Relaxed surfaces of Al2MnB (Pmmn)

Miller indices refer to the conventional cell with roughly a = 2.8 Å, b = 2.8 Å, c = 23.5 Å. A slab's termination, or an adsorbate's site, needn't be the most stable one. Unless it was free, the lattice is the bulk crystal's, which may come from another functional.

A (001) slab with H added as an adsorbate (48 Al, 24 B, 1 H and 24 Mn atoms, net moment 0.2 μB), relaxed in r2SCAN with the first 48 atoms held:
97
Lattice="2.9301 5.7428 0 -5.8602 5.7428 0 0 0 35.1607" pbc="T T F"
Al -1.465 2.892 5.921
Al 1.465 2.892 5.921
Al -4.395 5.763 5.921
Al -1.465 5.763 5.921
Al 1.465 5.763 5.921
Al -1.465 8.634 5.921
Al 0 1.456 7.9
Al -2.93 4.327 7.9
Al 0 4.327 7.9
Al -2.93 7.198 7.9
Al 0 7.198 7.9
Al -2.93 10.07 7.9
Al -1.465 2.893 9.869
Al 1.465 2.893 9.869
Al -4.395 5.765 9.869
Al -1.465 5.765 9.869
Al 1.465 5.765 9.869
Al -1.465 8.636 9.869
Mn 0 1.462 11.503
Mn -2.93 4.333 11.503
Mn 0 4.333 11.503
Mn -2.93 7.204 11.503
Mn 0 7.204 11.503
Mn -2.93 10.076 11.503
B -1.465 2.895 12.217
B 1.465 2.895 12.217
B -4.395 5.767 12.217
B -1.465 5.767 12.217
B 1.465 5.767 12.217
B -1.465 8.638 12.217
B 0 0.021 13.135
B -2.93 2.893 13.135
B 0 2.893 13.135
B -2.93 5.764 13.135
B 0 5.764 13.135
B -2.93 8.636 13.135
Mn -1.465 1.45 13.888
Mn -4.395 4.322 13.888
Mn -1.465 4.322 13.888
Mn 1.465 4.322 13.888
Mn -4.395 7.193 13.888
Mn -1.465 7.193 13.888
Al 0 0.018 15.427
Al -2.93 2.89 15.427
Al 0 2.89 15.427
Al -2.93 5.761 15.427
Al 0 5.761 15.427
Al -2.93 8.633 15.427
Al -1.464 4.29 17.236
Al 1.465 4.29 17.236
Al -4.396 7.16 17.236
Al -1.465 7.159 17.234
Al 1.465 7.159 17.236
Al -1.467 10.033 17.235
Mn 0 2.858 18.771
Mn -2.93 5.729 18.772
Mn 0.002 5.729 18.775
Mn -2.931 8.6 18.769
Mn -0.001 8.601 18.768
Mn -2.933 11.472 18.775
B -1.464 4.287 19.529
B 1.464 4.288 19.533
B -4.396 7.155 19.529
B -1.465 7.153 19.526
B 1.465 7.155 19.533
B -1.466 10.031 19.527
B -0.002 1.411 20.445
B -2.933 4.285 20.442
B 0.001 4.283 20.446
B -2.928 7.152 20.442
B -0.001 7.158 20.442
B -2.93 10.022 20.443
Mn -1.465 8.588 21.145
Mn -1.467 2.852 21.154
Mn -4.401 5.716 21.165
Mn -1.46 5.717 21.166
Mn 1.465 5.717 21.183
Mn -4.394 8.581 21.155
Al -0.005 1.425 22.807
Al -2.929 4.28 22.792
Al 0.005 4.271 22.807
Al -2.931 7.159 22.792
Al 0.005 7.183 22.789
Al -2.934 9.999 22.789
Al -1.459 5.708 24.75
Al -1.434 2.842 24.815
Al 1.44 2.858 24.814
Al -4.396 5.732 24.75
Al 1.467 5.72 24.754
Al -1.462 8.593 24.765
Al -2.954 4.291 26.717
Al -0.02 7.095 26.739
Al -2.895 7.151 26.714
Al -2.904 10.091 26.742
Al 0.001 1.437 26.795
Al 0.008 4.261 26.8
H 0.01 2.844 27.906

A (001) slab with H added as an adsorbate (48 Al, 24 B, 1 H and 24 Mn atoms, net moment 0.1 μB), relaxed in r2SCAN with the first 48 atoms held:
97
Lattice="2.9301 5.7428 0 -5.8602 5.7428 0 0 0 35.1607" pbc="T T F"
Al -1.465 2.892 5.921
Al 1.465 2.892 5.921
Al -4.395 5.763 5.921
Al -1.465 5.763 5.921
Al 1.465 5.763 5.921
Al -1.465 8.634 5.921
Al 0 1.456 7.9
Al -2.93 4.327 7.9
Al 0 4.327 7.9
Al -2.93 7.198 7.9
Al 0 7.198 7.9
Al -2.93 10.07 7.9
Al -1.465 2.893 9.869
Al 1.465 2.893 9.869
Al -4.395 5.765 9.869
Al -1.465 5.765 9.869
Al 1.465 5.765 9.869
Al -1.465 8.636 9.869
Mn 0 1.462 11.503
Mn -2.93 4.333 11.503
Mn 0 4.333 11.503
Mn -2.93 7.204 11.503
Mn 0 7.204 11.503
Mn -2.93 10.076 11.503
B -1.465 2.895 12.217
B 1.465 2.895 12.217
B -4.395 5.767 12.217
B -1.465 5.767 12.217
B 1.465 5.767 12.217
B -1.465 8.638 12.217
B 0 0.021 13.135
B -2.93 2.893 13.135
B 0 2.893 13.135
B -2.93 5.764 13.135
B 0 5.764 13.135
B -2.93 8.636 13.135
Mn -1.465 1.45 13.888
Mn -4.395 4.322 13.888
Mn -1.465 4.322 13.888
Mn 1.465 4.322 13.888
Mn -4.395 7.193 13.888
Mn -1.465 7.193 13.888
Al 0 0.018 15.427
Al -2.93 2.89 15.427
Al 0 2.89 15.427
Al -2.93 5.761 15.427
Al 0 5.761 15.427
Al -2.93 8.633 15.427
Al -1.468 4.291 17.235
Al 1.464 4.292 17.235
Al -4.397 7.163 17.235
Al -1.467 7.162 17.236
Al 1.463 7.162 17.236
Al -1.468 10.034 17.236
Mn -0.003 2.859 18.77
Mn -2.934 5.732 18.773
Mn -0.003 5.731 18.77
Mn -2.932 8.601 18.773
Mn -0.004 8.603 18.773
Mn -2.932 11.474 18.772
B -1.468 4.291 19.526
B 1.462 4.285 19.526
B -4.398 7.159 19.53
B -1.468 7.159 19.53
B 1.462 7.159 19.527
B -1.468 10.031 19.529
B -0.004 1.411 20.442
B -2.933 4.286 20.444
B -0.003 4.285 20.438
B -2.933 7.156 20.448
B -0.002 7.158 20.443
B -2.933 10.027 20.443
Mn -1.466 2.849 21.159
Mn -4.402 5.715 21.166
Mn -1.463 5.719 21.16
Mn 1.461 5.717 21.158
Mn -4.403 8.59 21.159
Mn -1.465 8.594 21.167
Al -0.014 1.431 22.789
Al -2.891 4.285 22.793
Al -0.001 4.286 22.806
Al 0.011 7.139 22.79
Al -2.934 7.158 22.785
Al -2.976 10.033 22.793
Al -4.382 5.749 24.708
Al -1.48 8.574 24.705
Al -1.422 2.875 24.813
Al 1.441 2.88 24.808
Al -1.44 5.7 24.805
Al 1.42 5.702 24.817
Al 0.015 1.338 26.681
Al -3.011 4.316 26.677
Al -2.929 7.162 26.717
Al -0.016 7.246 26.678
Al -2.843 10.006 26.678
Al -0.003 4.289 26.827
H 0.026 4.304 28.43

A (001) slab with N added as an adsorbate (48 Al, 24 B, 24 Mn and 1 N atoms, net moment 0.4 μB), relaxed in r2SCAN with the first 48 atoms held:
97
Lattice="2.9301 5.7428 0 -5.8602 5.7428 0 0 0 35.1607" pbc="T T F"
Al -1.465 2.892 5.921
Al 1.465 2.892 5.921
Al -4.395 5.763 5.921
Al -1.465 5.763 5.921
Al 1.465 5.763 5.921
Al -1.465 8.634 5.921
Al 0 1.456 7.9
Al -2.93 4.327 7.9
Al 0 4.327 7.9
Al -2.93 7.198 7.9
Al 0 7.198 7.9
Al -2.93 10.07 7.9
Al -1.465 2.893 9.869
Al 1.465 2.893 9.869
Al -4.395 5.765 9.869
Al -1.465 5.765 9.869
Al 1.465 5.765 9.869
Al -1.465 8.636 9.869
Mn 0 1.462 11.503
Mn -2.93 4.333 11.503
Mn 0 4.333 11.503
Mn -2.93 7.204 11.503
Mn 0 7.204 11.503
Mn -2.93 10.076 11.503
B -1.465 2.895 12.217
B 1.465 2.895 12.217
B -4.395 5.767 12.217
B -1.465 5.767 12.217
B 1.465 5.767 12.217
B -1.465 8.638 12.217
B 0 0.021 13.135
B -2.93 2.893 13.135
B 0 2.893 13.135
B -2.93 5.764 13.135
B 0 5.764 13.135
B -2.93 8.636 13.135
Mn -1.465 1.45 13.888
Mn -4.395 4.322 13.888
Mn -1.465 4.322 13.888
Mn 1.465 4.322 13.888
Mn -4.395 7.193 13.888
Mn -1.465 7.193 13.888
Al 0 0.018 15.427
Al -2.93 2.89 15.427
Al 0 2.89 15.427
Al -2.93 5.761 15.427
Al 0 5.761 15.427
Al -2.93 8.633 15.427
Al -1.47 4.292 17.238
Al 1.465 4.289 17.235
Al -4.392 7.16 17.237
Al -1.467 7.159 17.242
Al 1.46 7.161 17.235
Al -1.464 10.031 17.239
Mn -0.004 2.859 18.766
Mn -2.929 5.73 18.783
Mn -0.005 5.731 18.779
Mn -2.927 8.598 18.777
Mn -0.003 8.6 18.779
Mn -2.931 11.47 18.763
B -1.466 4.294 19.534
B 1.465 4.28 19.524
B -4.395 7.156 19.528
B -1.467 7.16 19.546
B 1.461 7.155 19.523
B -1.467 10.027 19.534
B -0.003 1.413 20.429
B -2.934 4.285 20.449
B 0.004 4.288 20.439
B -2.934 10.017 20.439
B -2.935 7.151 20.454
B 0.002 7.158 20.451
Mn 1.478 5.72 21.145
Mn -1.454 2.853 21.151
Mn -4.421 5.716 21.155
Mn -1.46 5.72 21.193
Mn -4.398 8.584 21.158
Mn -1.472 8.589 21.193
Al 0 1.398 22.79
Al -2.947 4.318 22.779
Al 0.048 4.294 22.776
Al -2.988 7.129 22.805
Al 0.051 7.15 22.776
Al -2.951 10.043 22.795
Al -1.453 2.823 24.648
Al -1.488 8.6 24.633
Al 1.394 2.888 24.71
Al -1.371 5.699 24.671
Al -4.442 5.754 24.752
Al 1.466 5.642 24.878
Al -2.966 4.267 26.545
N -4.007 5.847 26.66
Al -0.146 7.2 26.667
Al -2.87 7.374 26.756
Al 0.025 0.396 27.186
Al 1.637 3.909 27.225
Al -0.798 2.937 27.286

A (001) slab with N added as an adsorbate (48 Al, 24 B, 24 Mn and 1 N atoms, net moment 0.2 μB), relaxed in r2SCAN with the first 48 atoms held:
97
Lattice="2.9301 5.7428 0 -5.8602 5.7428 0 0 0 35.1607" pbc="T T F"
Al -1.465 2.892 5.921
Al 1.465 2.892 5.921
Al -4.395 5.763 5.921
Al -1.465 5.763 5.921
Al 1.465 5.763 5.921
Al -1.465 8.634 5.921
Al 0 1.456 7.9
Al -2.93 4.327 7.9
Al 0 4.327 7.9
Al -2.93 7.198 7.9
Al 0 7.198 7.9
Al -2.93 10.07 7.9
Al -1.465 2.893 9.869
Al 1.465 2.893 9.869
Al -4.395 5.765 9.869
Al -1.465 5.765 9.869
Al 1.465 5.765 9.869
Al -1.465 8.636 9.869
Mn 0 1.462 11.503
Mn -2.93 4.333 11.503
Mn 0 4.333 11.503
Mn -2.93 7.204 11.503
Mn 0 7.204 11.503
Mn -2.93 10.076 11.503
B -1.465 2.895 12.217
B 1.465 2.895 12.217
B -4.395 5.767 12.217
B -1.465 5.767 12.217
B 1.465 5.767 12.217
B -1.465 8.638 12.217
B 0 0.021 13.135
B -2.93 2.893 13.135
B 0 2.893 13.135
B -2.93 5.764 13.135
B 0 5.764 13.135
B -2.93 8.636 13.135
Mn -1.465 1.45 13.888
Mn -4.395 4.322 13.888
Mn -1.465 4.322 13.888
Mn 1.465 4.322 13.888
Mn -4.395 7.193 13.888
Mn -1.465 7.193 13.888
Al 0 0.018 15.427
Al -2.93 2.89 15.427
Al 0 2.89 15.427
Al -2.93 5.761 15.427
Al 0 5.761 15.427
Al -2.93 8.633 15.427
Al -1.466 4.29 17.237
Al 1.463 4.291 17.238
Al -4.397 7.16 17.237
Al -1.465 7.16 17.235
Al 1.463 7.158 17.238
Al -1.465 10.033 17.234
Mn -0.003 2.859 18.765
Mn -2.93 5.729 18.77
Mn -0.001 5.729 18.779
Mn -2.932 8.601 18.765
Mn 0 8.6 18.767
Mn -2.932 11.472 18.774
B -1.465 4.293 19.531
B 1.463 4.296 19.532
B -4.398 7.152 19.525
B -1.466 7.151 19.529
B 1.464 7.15 19.532
B -1.466 10.032 19.525
B -0.001 1.411 20.44
B -2.933 4.282 20.438
B -0.001 4.29 20.446
B -2.933 7.151 20.436
B -0.002 7.153 20.443
B -2.931 10.03 20.438
Mn -1.459 2.845 21.14
Mn -4.403 8.595 21.136
Mn -1.474 8.585 21.139
Mn -4.4 5.718 21.163
Mn -1.466 5.712 21.178
Mn 1.469 5.723 21.189
Al 0.01 1.465 22.817
Al -2.921 4.253 22.768
Al 0.005 4.259 22.829
Al -2.969 7.168 22.77
Al 0 7.187 22.774
Al -2.932 10.015 22.775
Al -1.516 8.587 24.63
Al -1.547 5.702 24.669
Al -4.374 5.766 24.697
Al 1.482 5.779 24.672
Al -1.351 2.769 24.988
Al -4.294 8.792 24.981
N 0.103 2.931 26.222
Al -0.099 7.049 26.594
Al -3.206 4.128 26.734
Al -3.039 10.664 26.942
Al -0.503 4.501 27.03
Al -4.944 7.243 27.124
Al -2.448 8.11 27.177

A (001) slab (48 Al, 24 B and 24 Mn atoms), relaxed in r2SCAN with the first 48 atoms held:
96
Lattice="2.9301 5.7428 0 -5.8602 5.7428 0 0 0 35.1607" pbc="T T F"
Al -1.465 2.892 5.921
Al 1.465 2.892 5.921
Al -4.395 5.763 5.921
Al -1.465 5.763 5.921
Al 1.465 5.763 5.921
Al -1.465 8.634 5.921
Al 0 1.456 7.9
Al -2.93 4.327 7.9
Al 0 4.327 7.9
Al -2.93 7.198 7.9
Al 0 7.198 7.9
Al -2.93 10.07 7.9
Al -1.465 2.893 9.869
Al 1.465 2.893 9.869
Al -4.395 5.765 9.869
Al -1.465 5.765 9.869
Al 1.465 5.765 9.869
Al -1.465 8.636 9.869
Mn 0 1.462 11.503
Mn -2.93 4.333 11.503
Mn 0 4.333 11.503
Mn -2.93 7.204 11.503
Mn 0 7.204 11.503
Mn -2.93 10.076 11.503
B -1.465 2.895 12.217
B 1.465 2.895 12.217
B -4.395 5.767 12.217
B -1.465 5.767 12.217
B 1.465 5.767 12.217
B -1.465 8.638 12.217
B 0 0.021 13.135
B -2.93 2.893 13.135
B 0 2.893 13.135
B -2.93 5.764 13.135
B 0 5.764 13.135
B -2.93 8.636 13.135
Mn -1.465 1.45 13.888
Mn -4.395 4.322 13.888
Mn -1.465 4.322 13.888
Mn 1.465 4.322 13.888
Mn -4.395 7.193 13.888
Mn -1.465 7.193 13.888
Al 0 0.018 15.427
Al -2.93 2.89 15.427
Al 0 2.89 15.427
Al -2.93 5.761 15.427
Al 0 5.761 15.427
Al -2.93 8.633 15.427
Al -1.466 4.289 17.235
Al 1.464 4.289 17.235
Al -4.396 7.161 17.235
Al -1.466 7.161 17.235
Al 1.464 7.161 17.235
Al -1.466 10.032 17.235
Mn -0.002 2.857 18.771
Mn -2.932 5.729 18.771
Mn -0.002 5.729 18.771
Mn -2.932 8.6 18.771
Mn -0.002 8.6 18.771
Mn -2.932 11.472 18.771
B -1.467 4.285 19.528
B 1.463 4.285 19.528
B -4.397 7.157 19.528
B -1.467 7.157 19.528
B 1.463 7.157 19.528
B -1.467 10.028 19.528
B -0.002 1.412 20.442
B -2.932 4.283 20.442
B -0.002 4.283 20.442
B -2.932 7.155 20.442
B -0.002 7.155 20.442
B -2.932 10.025 20.442
Mn -1.467 2.845 21.16
Mn -4.397 5.716 21.16
Mn -1.467 5.717 21.16
Mn 1.463 5.717 21.16
Mn -4.397 8.588 21.16
Mn -1.467 8.588 21.16
Al -0.003 1.414 22.794
Al -2.933 4.285 22.794
Al -0.003 4.285 22.794
Al -2.933 7.157 22.794
Al -0.003 7.156 22.794
Al -2.932 10.027 22.794
Al -1.47 2.852 24.772
Al -4.4 5.724 24.772
Al -1.47 5.723 24.772
Al 1.46 5.723 24.771
Al -4.401 8.595 24.772
Al -1.47 8.596 24.772
Al -0.006 1.417 26.749
Al -2.936 4.289 26.75
Al -2.936 7.161 26.749
Al -0.007 7.16 26.749
Al -2.937 10.031 26.749
Al -0.007 4.289 26.75
